Relaxed crystal structures

GeNb2O6 (C2/c), relaxed in r2SCAN+rVV10:
{"group": "C2/c", "cell": {"a": 16.734, "b": 4.875, "c": 5.518, "beta": 90.28}, "sites": [["Ge", "4e", 0, 0.1878, 0.25], ["Nb", "8f", 0.1679, 0.2426, 0.6792], ["O", "8f", 0.0682, 0.0794, 0.5981], ["O", "8f", 0.1413, 0.4537, 0.9404], ["O", "8f", 0.2182, 0.0661, 0.3487]]}

GeNbCl8 (Cmmm), relaxed in r2SCAN+rVV10:
{"group": "Cmmm", "cell": {"a": 20.827, "b": 6.907, "c": 7.34}, "sites": [["Nb", "4i", 0, 0.219, 0], ["Ge", "4h", 0.1819, 0, 0.5], ["Cl", "4k", 0, 0, 0.2585], ["Cl", "4l", 0, 0.5, 0.2262], ["Cl", "8p", 0.1103, 0.2461, 0], ["Cl", "8q", 0.1231, 0.2506, 0.5], ["Cl", "8o", 0.2401, 0, 0.2636]]}

GeNbCl6F2 (C2/m), relaxed in r2SCAN+rVV10:
{"group": "C2/m", "cell": {"a": 21.466, "b": 6.753, "c": 7.163, "beta": 107.54}, "sites": [["Ge", "4i", 0.1904, 0, 0.6417], ["Nb", "4g", 0, 0.2184, 0], ["Cl", "4i", 0.0071, 0, 0.2736], ["Cl", "4i", 0.2164, 0, 0.3793], ["Cl", "4i", 0.2739, 0, 0.8894], ["Cl", "4i", 0.4947, 0, 0.7635], ["Cl", "8j", 0.1324, 0.2538, 0.6458], ["F", "8j", 0.0907, 0.2286, 0.0638]]}

GeNbCl5F3 (P-1), relaxed in r2SCAN+rVV10:
{"group": "P-1", "cell": {"a": 6.248, "b": 7.911, "c": 10.472, "alpha": 105.81, "beta": 77.59, "gamma": 83.32}, "sites": [["Nb", "2i", 0.2332, -0.0009, 0.0004], ["Ge", "2i", 0.2296, 0.6335, 0.3425], ["Cl", "2i", 0.9418, 0.2579, 0.0625], ["F", "2i", 0.4584, 0.169, 0.0423], ["F", "2i", 0.1859, -0.0052, 0.1813], ["F", "2i", 0.3178, 1.0005, 0.8188], ["Cl", "2i", 0.2696, 0.3788, 0.3733], ["Cl", "2i", 0.259, 0.8325, 0.5156], ["Cl", "2i", 0.4806, 0.6184, 0.1655], ["Cl", "2i", 0.9169, 0.6938, 0.3014]]}

GeNbCl5F3 (P-1), relaxed in r2SCAN+rVV10:
{"group": "P-1", "cell": {"a": 6.022, "b": 7.989, "c": 11.4, "alpha": 103.53, "beta": 61.29, "gamma": 93.25}, "sites": [["Nb", "2i", 0.2176, -0.0021, 0.0084], ["Ge", "2i", 0.3586, 0.5465, 0.295], ["F", "2i", 0.9569, 0.1969, 0.0656], ["F", "2i", 0.4603, 0.1633, 0.0539], ["Cl", "2i", 0.0394, 0.9363, 0.221], ["F", "2i", 0.4027, 0.0338, 0.8323], ["Cl", "2i", 0.4241, 0.3425, 0.3668], ["Cl", "2i", 0.3035, 0.7846, 0.4377], ["Cl", "2i", 0.6737, 0.5519, 0.1012], ["Cl", "2i", 1.031, 0.4983, 0.2717]]}

GeNbCl5F3 (P-1), relaxed in r2SCAN+rVV10:
{"group": "P-1", "cell": {"a": 6.253, "b": 6.22, "c": 14.405, "alpha": 87.46, "beta": 81.73, "gamma": 59.84}, "sites": [["Nb", "2i", 0.2326, 0.0007, 0], ["Ge", "2i", 0.858, 0.3259, 0.3444], ["Cl", "2i", 0.823, 0.3002, 0.0771], ["F", "2i", 0.3855, 0.1984, 0.0504], ["F", "2i", 0.3085, 0.8145, 0.1077], ["F", "2i", 0.191, 0.1933, 0.8939], ["Cl", "2i", 0.8398, 0.3389, 0.4918], ["Cl", "2i", 0.1881, 0.3176, 0.2779], ["Cl", "2i", 0.5464, 0.6433, 0.3002], ["Cl", "2i", 0.861, 1.0011, 0.3034]]}
